Relaxed structures from a DFT study of a free-standing (101) film of 5 cation layers cut from tetragonal (P42/nmc) Hf0.5Zr0.5O2; indexed on a 3.6 × 3.6 × 5.2 Å cell, Hf and Zr in alternate planes, with 3 NH3 taken up on each face per 45 Å² cell

They can include metastable forms, forms that only their symmetry keeps from distorting, and reference structures, such as a clean host or a free molecule. Many lattices were held, and may come from another functional. Learned potentials proposed many of the starting structures, and made any amorphous part.

A film (18 H, 10 Hf, 6 N, 40 O and 10 Zr atoms), relaxed in r2SCAN+rVV10:
84
Lattice="7.1594 0 0 3.5797 6.2971 0 0 0 33.2" pbc="T T F"
H 7.105 4.936 7.007
H 5.468 1.46 7.306
H 1.047 1.575 7.338
H 8.111 3.653 7.306
H 2.032 0.284 7.592
N 7.752 4.528 7.671
H 3.891 1.709 7.765
H 8.568 5.138 7.786
N 1.583 1.075 8.038
N 4.869 1.864 8.015
H 5.046 2.875 8.132
H 0.118 0.132 8.519
O 10.082 5.967 8.944
O 5.282 4.167 9.35
O 3.475 0.09 9.719
O 9.067 3.536 9.68
Hf 7.177 4.353 10.024
Zr 5.333 1.091 10.225
Zr 1.94 1.483 10.159
O 7.045 2.156 10.178
Hf 3.598 4.497 10.374
O 3.804 2.38 10.837
O 8.977 5.601 11.208
O 4.759 6.088 11.197
O 6.755 4.199 12.026
O 5.528 1.566 12.503
O 1.816 1.937 12.458
O 3.559 4.339 12.526
Hf 3.731 2.387 13.101
Zr 5.391 5.582 13.084
Zr 9.123 5.729 13.236
Hf 7.207 2.563 13.274
O 3.599 0.212 13.559
O 7.286 0.331 13.851
O 5.424 3.701 14.093
O 8.584 3.955 14.109
O 3.479 2.33 15.145
O 7.142 2.357 15.353
O 5.425 5.893 15.525
O 8.988 6.04 15.548
Zr 8.9 3.633 16.117
Hf 3.588 0.518 16.159
Hf 7.256 0.47 16.15
Zr 5.414 3.655 16.155
O 3.559 4.451 16.723
O 7.16 4.571 16.763
O 1.818 1.75 16.98
O 5.328 1.809 17.091
O 0.233 0.243 18.192
O 3.534 0.398 18.195
O 8.843 3.8 18.462
O 5.376 3.962 18.634
Hf 3.439 4.701 19.016
Zr 1.75 1.596 19.068
Zr 5.225 1.659 19.161
Hf 7.165 4.842 19.158
O 3.485 2.585 19.738
O 8.949 6.023 19.802
O 7.094 2.211 19.858
O 5.772 6.173 20.174
O 3.628 4.829 21.022
O 7.623 4.35 21.101
O 5.126 1.701 21.508
O 1.858 1.954 21.834
Hf 6.95 2.59 22.021
Zr 8.9 5.822 22.028
Hf 3.565 3.07 22.085
Zr 5.318 6.005 22.119
O 5.446 3.969 22.637
O 7.098 0.565 22.722
O 7.136 6.197 23.017
O 9.589 4.353 23.221
H 8.374 3.561 24.085
H 3.867 1.234 24.165
N 7.528 2.959 24.231
N 3.874 2.26 24.26
H 7.782 2.09 24.686
H 4.733 2.609 24.673
H 6.849 3.463 24.8
H 6.039 5.419 24.806
H 3.112 2.569 24.852
H 4.468 4.95 24.871
N 5.334 4.991 25.407
H 5.178 5.612 26.193

A film (18 H, 10 Hf, 6 N, 40 O and 10 Zr atoms), relaxed in r2SCAN+rVV10:
84
Lattice="7.1594 0 0 3.5797 6.2971 0 0 0 33.3" pbc="T T F"
H 7.093 4.954 7.003
H 5.454 1.454 7.295
H 1.035 1.579 7.328
H 8.089 3.659 7.284
H 2.013 0.282 7.578
N 7.738 4.533 7.661
H 3.876 1.703 7.755
H 8.56 5.136 7.781
N 1.569 1.073 8.027
N 4.855 1.858 8.005
H 5.031 2.869 8.12
H 0.103 0.129 8.507
O 10.068 5.963 8.933
O 5.268 4.161 9.338
O 3.46 0.085 9.71
O 9.052 3.531 9.668
Hf 7.162 4.348 10.012
Zr 1.926 1.478 10.149
Zr 5.318 1.086 10.216
O 7.03 2.151 10.172
Hf 3.584 4.492 10.362
O 3.788 2.376 10.825
O 8.963 5.595 11.196
O 4.744 6.082 11.185
O 6.741 4.197 12.016
O 1.801 1.929 12.446
O 5.509 1.56 12.491
O 3.544 4.334 12.514
Hf 3.714 2.383 13.09
Zr 5.373 5.577 13.074
Zr 9.104 5.722 13.225
Hf 7.19 2.557 13.258
O 3.582 0.206 13.555
O 7.267 0.326 13.836
O 5.41 3.695 14.08
O 8.572 3.946 14.093
O 3.465 2.326 15.134
O 7.128 2.352 15.337
O 5.405 5.888 15.51
O 8.971 6.031 15.535
Hf 3.569 0.509 16.14
Hf 7.236 0.466 16.137
Zr 5.398 3.648 16.141
Zr 8.885 3.627 16.103
O 3.543 4.443 16.71
O 7.143 4.565 16.745
O 1.802 1.744 16.965
O 5.321 1.801 17.074
O 0.216 0.236 18.177
O 3.522 0.391 18.176
O 8.825 3.798 18.447
O 5.36 3.956 18.614
Hf 3.424 4.693 18.999
Zr 1.732 1.591 19.052
Zr 5.211 1.656 19.143
Hf 7.146 4.838 19.139
O 3.469 2.576 19.712
O 7.079 2.208 19.842
O 8.935 6.018 19.792
O 5.756 6.17 20.157
O 3.627 4.813 21.003
O 7.581 4.353 21.088
O 5.112 1.716 21.493
O 1.841 1.955 21.818
Hf 6.94 2.587 22.013
Zr 8.88 5.826 22
Hf 3.544 3.068 22.082
Zr 5.311 5.985 22.102
O 7.079 0.557 22.682
O 5.424 3.967 22.677
O 7.124 6.206 22.992
O 9.564 4.363 23.195
H 8.381 3.57 24.039
H 3.81 1.217 24.13
N 3.836 2.242 24.249
N 7.533 2.972 24.21
H 4.727 2.55 24.616
H 6.856 3.537 24.708
H 7.782 2.141 24.753
H 4.024 6.072 24.803
H 3.103 2.546 24.878
H 5.65 6.099 25.003
N 1.19 0.118 25.41
H 4.676 5.931 26.297

A film (18 H, 10 Hf, 6 N, 40 O and 10 Zr atoms), relaxed in r2SCAN+rVV10:
84
Lattice="7.1594 0 0 3.5797 6.2971 0 0 0 33.3" pbc="T T F"
H 6.104 4.551 7.018
N 6.252 5.194 7.787
H 7.192 5.041 8.14
H 2.223 0.817 8.324
H 4.996 0.721 8.408
H 5.826 2.139 8.468
H 1.307 2.205 8.479
H 5.609 4.94 8.537
H 2.923 2.261 8.722
N 2.095 1.687 8.854
N 5.586 1.304 8.99
H 6.951 0.246 9.411
O 4.037 6.079 9.992
O 3.594 0.054 10.541
O 8.92 3.819 10.505
O 5.386 3.63 10.594
Zr 5.232 1.437 11.112
Zr 1.821 1.239 11.157
Hf 7.14 4.45 11.222
Hf 3.556 4.483 11.308
O 7.177 2.09 11.687
O 3.509 2.339 11.739
O 9.27 5.902 12.076
O 5.247 5.735 12.151
O 7.22 4.33 13.218
O 3.57 4.314 13.368
O 1.831 1.608 13.53
O 5.343 1.675 13.587
Hf 7.194 2.444 14.135
Zr 9.029 5.644 14.114
Hf 3.562 2.457 14.226
Zr 5.378 5.625 14.188
O 7.206 0.256 14.745
O 3.62 0.126 14.774
O 8.917 3.742 15.014
O 5.361 3.772 15.092
O 3.403 2.226 16.239
O 7.176 2.353 16.194
O 9.071 5.839 16.486
O 5.389 5.938 16.638
Hf 3.73 0.376 17.091
Zr 8.994 3.578 17.072
Hf 7.192 0.527 17.171
Zr 5.498 3.649 17.158
O 7.267 4.545 17.719
O 3.632 4.275 17.81
O 5.369 1.725 17.883
O 1.468 1.843 18.178
O 6.769 0.103 19.142
O 3.579 0.444 19.131
O 5.562 3.773 19.436
O 8.946 3.931 19.81
Zr 5.429 1.548 20.01
Hf 3.774 4.658 20.029
Zr 1.929 1.732 20.188
Hf 7.183 4.895 20.19
O 5.341 6.042 20.73
O 3.743 2.584 20.767
O 7.171 2.062 20.908
O 8.45 6.241 21.249
O 3.567 4.834 22.046
O 6.58 4.303 22.056
O 2.037 1.731 22.451
Zr 5.397 5.904 22.912
Hf 3.54 3.044 23.032
O 5.249 1.969 23.067
Hf 7.306 2.619 23.095
Zr 8.978 6.041 23.255
O 7.284 0.59 23.627
O 8.845 3.992 23.556
O 7.075 6.192 23.964
O 4.678 4.406 24.309
H 5.469 3.935 24.729
H 3.274 1.223 25.088
N 3.115 2.24 25.196
N 6.876 3.058 25.178
H 2.147 2.412 25.467
H 3.227 5.225 25.49
N 9.561 5.815 25.642
H 7.357 3.804 25.664
H 6.408 2.472 25.858
H 3.734 2.64 25.89
H 6.323 0.377 26.06
H 8.922 5.359 26.282

A film (18 H, 10 Hf, 6 N, 40 O and 10 Zr atoms), relaxed in r2SCAN+rVV10:
84
Lattice="7.1594 0 0 3.5797 6.2971 0 0 0 32.1" pbc="T T F"
H 7.135 4.933 6.983
H 5.478 1.429 7.266
H 1.073 1.533 7.302
H 8.119 3.628 7.254
H 2.061 0.243 7.556
N 7.779 4.504 7.636
H 3.902 1.68 7.731
H 8.606 5.099 7.756
N 1.611 1.034 8.002
N 4.882 1.832 7.978
H 5.062 2.842 8.095
H 0.146 0.094 8.479
O 10.108 5.929 8.903
O 5.305 4.139 9.315
O 9.097 3.498 9.638
O 3.495 0.055 9.685
Hf 7.204 4.315 9.984
Zr 1.962 1.449 10.124
O 7.066 2.122 10.103
Zr 5.359 1.054 10.181
Hf 3.62 4.461 10.337
O 3.834 2.343 10.804
O 8.996 5.561 11.161
O 4.775 6.059 11.17
O 6.77 4.144 11.986
O 1.824 1.95 12.407
O 5.579 1.528 12.463
O 3.565 4.304 12.492
Zr 5.426 5.532 13.038
Hf 3.759 2.342 13.053
Zr 9.152 5.699 13.186
Hf 7.235 2.531 13.26
O 3.624 0.187 13.427
O 0.173 0.289 13.828
O 5.424 3.652 14.054
O 8.561 3.963 14.111
O 3.399 2.28 15.079
O 7.151 2.319 15.351
O 5.515 5.874 15.49
O 9.008 6.054 15.493
Hf 7.315 0.404 16.075
Zr 8.983 3.627 16.094
Zr 5.481 3.655 16.112
Hf 3.66 0.517 16.184
O 3.631 4.499 16.612
O 7.224 4.521 16.774
O 1.834 1.709 16.981
O 5.166 1.856 17.03
O 7.061 0.326 18.141
O 3.652 0.312 18.229
O 5.394 3.893 18.499
O 9.003 3.944 18.47
Zr 1.811 1.604 19.01
Zr 5.381 1.63 19.083
Hf 7.179 4.736 19.114
Hf 3.634 4.769 19.099
O 7.219 2.496 19.614
O 3.557 2.49 19.67
O 5.363 6.019 19.804
O 8.951 6.023 20.063
O 3.801 4.58 21.162
O 6.954 4.567 21.22
O 1.813 1.732 21.306
O 5.388 2.216 21.424
Hf 3.495 2.675 21.915
Zr 5.376 5.959 21.919
Hf 7.281 2.649 22.004
Zr 8.953 5.802 22.105
O 7.113 0.557 22.432
O 3.649 0.525 22.526
O 9.001 3.847 22.67
O 5.125 5.038 23.738
N 6.858 2.765 24.147
H 5.705 4.34 24.077
N 3.909 2.595 24.199
H 4.936 2.567 24.349
H 3.479 1.744 24.548
H 3.208 5.624 24.519
H 7.105 1.871 24.562
H 7.465 3.435 24.611
N 9.37 5.863 24.562
H 3.556 3.404 24.695
H 5.708 0.46 25.034
H 8.884 5.169 25.117

A film (18 H, 10 Hf, 6 N, 40 O and 10 Zr atoms), relaxed in r2SCAN+rVV10:
84
Lattice="7.1594 0 0 3.5797 6.2971 0 0 0 32.3" pbc="T T F"
H 7.096 4.895 7.008
H 5.466 1.432 7.311
H 1.037 1.537 7.334
H 8.106 3.614 7.31
H 2.029 0.252 7.585
N 7.747 4.492 7.671
H 3.886 1.679 7.765
H 8.563 5.103 7.78
N 1.581 1.043 8.032
N 4.864 1.833 8.019
H 5.041 2.844 8.139
H 0.117 0.098 8.516
O 10.08 5.933 8.94
O 5.279 4.143 9.346
O 3.469 0.058 9.718
O 9.07 3.503 9.672
Hf 7.176 4.319 10.018
Zr 5.332 1.054 10.223
Zr 1.939 1.455 10.154
O 7.039 2.124 10.155
Hf 3.594 4.464 10.37
O 3.812 2.347 10.843
O 8.968 5.566 11.204
O 4.753 6.059 11.197
O 6.727 4.145 12.017
O 1.806 1.949 12.416
O 5.542 1.534 12.524
O 3.552 4.313 12.522
Hf 3.72 2.353 13.1
Zr 5.399 5.535 13.062
Zr 9.16 5.716 13.239
Hf 7.222 2.543 13.278
O 3.601 0.168 13.522
O 0.191 0.316 13.872
O 5.37 3.673 14.123
O 8.564 3.961 14.11
O 3.243 2.22 15.1
O 7.166 2.374 15.355
O 9.042 6.04 15.476
O 5.465 5.899 15.666
Zr 8.993 3.586 16.103
Hf 3.698 0.5 16.167
Hf 7.267 0.492 16.168
Zr 5.572 3.73 16.194
O 3.636 4.364 16.744
O 7.336 4.621 16.805
O 5.223 1.844 16.941
O 1.61 1.802 17.179
O 6.758 0.16 18.135
O 3.605 0.477 18.208
O 5.573 3.841 18.453
O 8.973 3.941 18.812
Zr 5.429 1.594 19.025
Hf 3.781 4.717 19.039
Zr 1.993 1.748 19.237
Hf 7.211 4.927 19.204
O 3.783 2.651 19.799
O 5.341 6.069 19.758
O 7.205 2.106 19.912
O 8.463 6.275 20.281
O 3.519 4.916 21.036
O 6.591 4.328 21.069
O 2.08 1.751 21.463
Hf 7.357 2.629 22.009
Zr 5.405 5.886 21.986
O 5.284 1.982 22.073
Hf 3.594 3.129 22.07
Zr 9.019 6.078 22.278
O 8.851 3.987 22.596
O 7.318 0.672 22.712
O 7.119 6.185 23.015
O 4.643 4.454 23.266
H 5.844 3.723 23.983
H 3.361 1.216 24.057
N 3.217 2.236 24.215
N 6.763 3.22 24.188
H 3.341 5.205 24.397
H 2.277 2.409 24.549
H 7.405 3.914 24.552
N 9.655 5.735 24.676
H 6.62 2.476 24.86
H 3.88 2.619 24.877
H 6.397 0.247 25.194
H 9.081 5.171 25.292
